Relaxed surfaces of TeO5Li4 (P-1)

Miller indices refer to the conventional cell with roughly a = 5.2 Å, b = 7.8 Å, c = 5.1 Å, alpha = 101.9°, beta = 102.1°, gamma = 107.4°. A slab's termination, or an adsorbate's site, needn't be the most stable one. Unless it was free, the lattice is the bulk crystal's, which may come from another functional.

A (010) slab (32 Li, 40 O and 8 Te atoms), relaxed in r2SCAN:
80
Lattice="6.4778 0 0 0.0958 7.9577 0 0 0 28.3959" pbc="T T F"
Li 4.822 0.28 7.441
O 2.986 0.478 7.723
O 6.198 4.416 7.704
Li 4.402 5.015 8.033
Li 1.195 1.089 8.053
O 5.759 1.582 8.303
O 2.543 5.597 8.365
Li 0.583 5.906 8.571
Li 3.492 2.133 8.746
O 4.91 6.793 8.828
O 1.61 2.703 8.982
Te 6.266 3.213 9.099
Te 3.064 7.197 9.145
O 4.451 3.649 9.567
O 1.262 7.658 9.555
Li 5.768 0.237 9.91
Li 2.514 4.233 9.851
O 3.593 0.775 10.366
O 0.406 4.75 10.356
Li 1.718 1.547 10.734
Li 5.039 5.504 10.724
O 6.335 2.311 10.963
O 3.194 6.295 10.965
Li 4.262 2.806 11.459
Li 1.059 6.771 11.474
O 5.592 7.299 11.744
O 2.299 3.309 11.755
Te 0.51 3.822 12.146
Te 3.807 7.811 12.163
O 1.882 0.33 12.423
O 5.165 4.322 12.421
Li 6.333 0.897 12.93
Li 3.137 4.868 12.921
O 4.304 1.422 13.01
O 1.109 5.393 12.996
Li 2.413 2.082 13.465
Li 5.706 6.048 13.479
O 0.464 2.715 13.678
O 3.762 6.694 13.684
Li 5.045 3.288 14.193
Li 1.858 7.27 14.203
O 3.141 3.864 14.712
O 6.439 7.843 14.717
Li 4.394 0.518 14.931
Li 1.197 4.51 14.917
O 2.503 1.178 15.386
O 5.794 5.165 15.4
Li 0.475 1.703 15.466
Li 3.766 5.69 15.475
O 4.926 2.27 15.973
O 1.739 6.236 15.975
Te 3.096 2.747 16.232
Te 6.393 6.736 16.25
O 4.604 7.249 16.641
O 1.311 3.258 16.652
Li 5.844 3.787 16.922
Li 2.641 7.752 16.937
O 0.472 0.289 17.433
O 3.709 4.263 17.431
Li 5.089 1.053 17.662
Li 1.864 5.054 17.672
O 3.214 1.825 18.03
O 6.497 5.808 18.04
Li 1.039 2.364 18.486
Li 4.39 6.324 18.545
O 5.641 2.9 18.841
O 2.452 6.909 18.829
Te 3.839 3.361 19.25
Te 0.637 7.345 19.297
O 5.294 7.855 19.414
O 1.993 3.765 19.568
Li 3.315 0.468 19.65
Li 6.32 4.652 19.825
O 4.361 4.961 20.031
O 1.049 1.018 20.092
Li 5.613 1.511 20.343
Li 2.501 5.543 20.362
O 3.822 2.122 20.673
O 0.705 6.142 20.692
Li 1.985 2.321 20.955

A (010) slab (16 Li, 20 O and 4 Te atoms), relaxed in r2SCAN with the first 15 atoms held:
40
Lattice="5.1004 0 0 -1.0476 5.0534 0 0 0 27.8837" pbc="T T F"
Li 1.509 0.01 11.46
O 3.954 3.863 11.746
Te 2.438 2.796 12.162
O 0.917 1.677 12.427
Li 4.311 0.448 12.918
O 1.584 4.244 13.002
Li -0.106 3.177 13.464
O 3.28 2.065 13.686
Li 1.639 0.942 14.198
O 4.051 4.872 14.71
Li 2.336 3.76 14.932
O 0.647 2.693 15.394
Li 4.067 1.436 15.478
O 2.361 0.207 15.969
Te -0.208 4.142 16.234
Li 2.735 3.98 7.401
O 1.437 2.661 7.661
Li -0.142 1.634 8.027
O 3.357 0.497 8.203
O 3.869 3.09 8.736
Li 0.496 4.073 8.768
Te 2.411 1.87 9.084
O 0.92 0.735 9.486
Li 3.308 4.688 9.964
O 1.62 3.298 10.311
O 3.234 1.359 10.839
Li -0.102 2.312 10.847
O 3.366 3.048 16.53
Li 1.731 1.878 17.016
O 0.056 0.512 17.361
Li 2.337 4.628 17.743
O 0.568 3.613 17.985
Li 3.907 2.292 18.629
O 2.293 1.134 18.805
Te 0.813 0 19.279
O 3.325 3.966 19.389
Li 1.434 2.73 19.925
O -0.099 1.437 20.024
Li 3.415 0.3 20.43
O 0.754 4.343 20.664

A (11-1) slab (32 Li, 40 O and 8 Te atoms), relaxed in r2SCAN:
80
Lattice="6.4778 0 0 0.046 8.346 0 0 0 27.3801" pbc="T T F"
Li 4.475 1.089 7.274
O 4.508 7.312 7.289
Li 4.407 5.247 7.364
O 4.255 3.093 7.46
O 6.242 0.838 7.913
O 6.24 5.41 7.975
Li 6.264 3.277 8.08
Te 6.171 7.305 8.172
O 1.527 7.284 8.597
Li 1.478 1.102 8.724
O 1.704 3.165 8.726
Li 1.524 5.232 8.878
Te 3.544 3.208 9.188
Li 3.41 7.198 9.152
O 3.505 5.102 9.307
O 3.448 1.193 9.402
O 5.322 3.154 9.919
O 5.532 7.34 9.917
Li 5.579 1.106 10.118
Li 5.438 5.232 10.069
Li 0.831 3.151 10.554
O 1.034 1.091 10.732
Li 0.971 7.35 10.696
O 0.888 5.203 10.86
O 2.921 3.024 11.149
O 2.904 7.481 11.233
Li 2.929 5.426 11.338
Te 2.831 1.019 11.361
Li 4.85 7.351 11.848
O 4.653 1.058 11.907
Li 4.782 3.176 11.966
O 4.94 5.296 12.074
Te 0.284 5.335 12.639
Li 0.206 0.938 12.679
O 0.176 3.32 12.822
O 0.247 7.218 12.758
O 2.237 1.144 13.139
O 2.063 5.253 13.291
Li 2.188 7.39 13.436
Li 2.289 3.165 13.527
Li 4.099 1.074 13.944
Li 3.998 5.299 13.853
O 4.223 3.211 14.089
O 4.049 7.32 14.241
O 6.039 1.246 14.622
O 6.11 5.144 14.559
Te 6.002 3.128 14.742
Li 6.08 7.526 14.701
O 1.346 3.168 15.306
Li 1.505 5.287 15.415
Li 1.437 1.113 15.532
O 1.634 7.406 15.473
Li 3.357 3.038 16.042
Te 3.455 7.445 16.019
O 3.382 0.982 16.148
O 3.365 5.44 16.231
O 5.399 3.26 16.52
O 5.252 7.373 16.648
Li 5.315 1.114 16.685
Li 5.455 5.312 16.826
Li 0.848 3.232 17.311
Li 0.707 7.358 17.262
O 0.754 1.124 17.463
O 0.964 5.31 17.461
O 2.838 7.271 17.978
O 2.781 3.362 18.073
Li 2.876 1.265 18.228
Te 2.742 5.256 18.192
Li 4.762 3.232 18.502
O 4.582 5.298 18.654
Li 4.809 7.362 18.656
O 4.759 1.179 18.783
Te 0.116 1.159 19.208
Li 6.5 5.186 19.3
O 0.046 3.054 19.405
O 0.045 7.626 19.468
O 2.031 5.371 19.92
Li 1.879 3.217 20.017
O 1.778 1.152 20.091
Li 1.811 7.375 20.106

A (10-1) slab (48 Li, 60 O and 12 Te atoms), relaxed in r2SCAN:
120
Lattice="7.7498 0 0 -2.492 11.8408 0 0 0 26.2551" pbc="T T F"
O 4.295 3.957 7.205
O -0.847 9.899 7.205
Li 3.202 7.333 7.372
Li 3.37 2.161 7.803
Li -1.668 8.197 7.85
O 2.128 5.808 7.926
Li 5.844 3.125 7.999
O 4.691 11.682 8.009
Li 0.673 9.162 8.115
O 4.724 6.602 8.222
O 2.171 0.665 8.323
O -0.125 7.465 8.625
O 4.982 1.551 8.671
Li 0.95 3.963 8.72
Te 3.822 4.959 8.675
Te -1.317 10.949 8.655
O 2.413 8.371 8.8
Li 3.623 10.003 8.755
O -0.254 2.499 9.014
O 2.719 3.528 9.338
O 5.36 9.441 9.33
Li 6.383 6.071 9.433
Li 3.739 0.152 9.451
Te 6.525 0.934 9.542
Te 1.402 6.845 9.507
Li 1.646 1.794 9.841
O 5.273 4.437 9.78
O 0.137 10.313 9.763
Li 4.342 7.739 9.876
O 0.446 5.287 10.051
O 3.054 11.203 10.11
O 0.438 0.134 10.349
O 3.072 6.069 10.297
Li 4.336 2.675 10.427
Li -0.797 8.659 10.421
Li 6.915 3.601 10.659
Li 1.781 9.614 10.677
O 3.18 1.112 11.121
Li 2.132 4.42 11.146
O 5.83 7.054 11.096
O 1.051 7.731 11.13
Li 4.754 10.356 11.144
O 6.117 1.769 11.199
Li 4.927 5.186 11.648
Li -0.253 11.14 11.613
Li 4.991 0.241 11.891
O 1.112 2.805 11.929
Li -0.12 6.162 11.889
O 3.746 8.734 11.923
O 3.719 3.53 12.23
O -1.4 9.463 12.242
Li -0.167 1.071 12.423
Li 2.478 6.987 12.419
O 6.647 4.452 12.512
O 1.51 10.371 12.545
Te 2.766 1.96 12.742
Te 5.4 7.887 12.73
O 1.45 5.313 12.972
O 4.071 11.231 13.012
Li 5.445 2.899 13.128
Li 0.324 8.82 13.128
O 4.326 6.409 13.243
O 1.69 0.486 13.283
Te 0.374 3.838 13.513
Te 2.998 9.753 13.525
O 4.242 1.346 13.743
O -0.863 7.268 13.71
Li 3.307 4.728 13.832
Li -1.83 10.653 13.836
O 7.17 2.268 14.025
O 2.048 8.176 14.013
O 2.028 2.994 14.326
O 4.652 8.905 14.332
Li 5.898 5.557 14.364
Li 0.768 11.477 14.366
Li 5.962 0.613 14.607
Li 0.901 6.499 14.642
Li 1.008 1.378 15.109
O 4.773 4.029 15.056
O -0.041 4.687 15.134
Li 3.643 7.283 15.112
O -0.403 9.908 15.125
O 2.567 10.585 15.159
Li 3.975 2.197 15.596
Li -1.133 8.026 15.578
Li 6.554 3.123 15.828
Li 1.444 8.98 15.834
O 2.702 5.665 15.906
O -2.425 11.57 15.958
O 5.343 6.436 16.146
O 2.694 0.512 16.204
Li 1.493 4.005 16.414
Li 4.056 9.901 16.379
O 5.617 1.361 16.475
O 0.51 7.327 16.492
Te 4.364 4.865 16.713
Te -0.755 10.794 16.748
Li -0.599 5.647 16.804
Li 2.015 11.568 16.822
O 0.421 2.27 16.917
O 3.037 8.198 16.925
O 3.394 3.299 17.241
Li 2.19 1.836 17.535
Li 4.774 7.637 17.5
O -1.765 9.268 17.455
Te 7.067 0.84 17.58
O 5.908 4.247 17.584
Te 1.964 6.691 17.6
O 0.773 10.174 17.63
O 0.969 5.133 17.932
O 3.674 11.037 18.033
Li -0.026 8.477 18.14
O 3.707 5.958 18.246
Li 5.046 2.673 18.256
O -1.48 11.832 18.33
Li 2.315 9.443 18.405
Li -0.23 3.637 18.452
Li 5.195 10.306 18.883
O 1.495 7.74 19.05
O 6.595 1.842 19.05

A (21-1) slab (40 Li, 50 O and 10 Te atoms), relaxed in r2SCAN:
100
Lattice="8.3461 0 0 -2.1691 10.228 0 0 0 26.65" pbc="T T F"
O 0.93 0.004 6.999
Te 1.109 0.013 8.773
O 7.068 4.171 8.941
Li -1.045 6.214 8.91
O 3.332 4.059 9.012
O 1.029 1.907 9.13
Li 7.294 2.086 9.073
O 5.231 2.239 9.05
Li 0.897 3.931 9.102
Li 3.056 5.907 9.105
O 5.118 6.024 9.065
O -1.099 8.334 9.129
Li 4.929 0.388 9.168
Li 3.042 2.104 9.214
O 1.039 6.202 9.249
Li 5.407 7.977 9.24
O 0.83 10.225 9.17
O 5.22 10.2 9.216
Te 5.208 4.117 9.265
Li 0.778 8.228 9.262
Li 1.023 2.055 11.082
O 5.226 4.113 11.123
O 1.003 4.233 11.136
Te 1.085 6.132 11.142
O -1.29 10.208 11.081
O 3.191 10.194 11.081
O 7.284 1.897 11.227
Li 5.242 2.026 11.243
O 1.066 8.033 11.242
Li -1.09 8.226 11.179
O 5.08 8.282 11.17
Li 1.015 10.169 11.181
Te 5.1 10.207 11.2
Li 7.312 3.913 11.307
Li 3.102 4.061 11.293
O 2.969 6.128 11.281
O -0.925 6.163 11.342
Li 4.978 6.232 11.264
O 3.072 2.029 11.399
Li 3.07 8.199 11.568
O 5.164 10.191 13.103
O 0.894 6.088 13.164
O 3.12 0.106 13.3
Te 3.19 2 13.276
Li 7.166 2.055 13.273
Li 1.031 4.06 13.325
Li 5.204 4.06 13.325
O 7.28 4.219 13.294
O 5.334 6.118 13.262
O -1.058 8.014 13.35
Li 5.166 8.158 13.276
Li 0.996 8.305 13.316
Li -1.103 10.043 13.334
O 5.075 2.002 13.388
O 3.128 3.902 13.356
Te -1.128 6.12 13.374
Li 3.243 6.066 13.377
Li 3.073 10.19 13.374
O 1.168 2.033 13.485
O 3.075 8.157 13.547
Li 5.17 10.149 15.082
O 2.987 1.957 15.308
Li 3.096 4.207 15.343
O -1.01 6.091 15.251
O 0.996 0.088 15.408
Li 5.431 1.889 15.386
O 7.439 1.993 15.369
Li 7.306 4.06 15.357
Li 5.166 6.094 15.407
O 3.124 6.223 15.423
Te 0.977 1.988 15.508
O 1.059 3.887 15.514
O 5.183 4.008 15.527
Te 3.139 8.142 15.45
Li -1.122 8.179 15.469
Li 0.983 10.122 15.471
O 3.159 10.067 15.48
Li 1.04 6.065 15.568
O 1.183 8.14 15.569
O 5.048 8.155 15.569
Li 5.001 0.143 17.41
O 1.023 1.918 17.401
Te 5.2 4.003 17.385
Li -0.98 6.016 17.436
O 3.019 8.148 17.434
Li -0.885 10.12 17.388
Li 7.352 2.214 17.545
Li 1.165 4.189 17.548
O 1.033 6.213 17.52
Li 5.479 7.732 17.482
O -0.937 8.123 17.48
O 0.992 10.014 17.521
O 5.29 2.097 17.585
O 7.076 4.061 17.638
O 5.178 5.881 17.6
Li 3.114 6.034 17.577
Li 3.107 1.906 17.74
O 3.34 3.949 17.709
Te 0.953 8.107 17.877
O 1.132 8.116 19.651
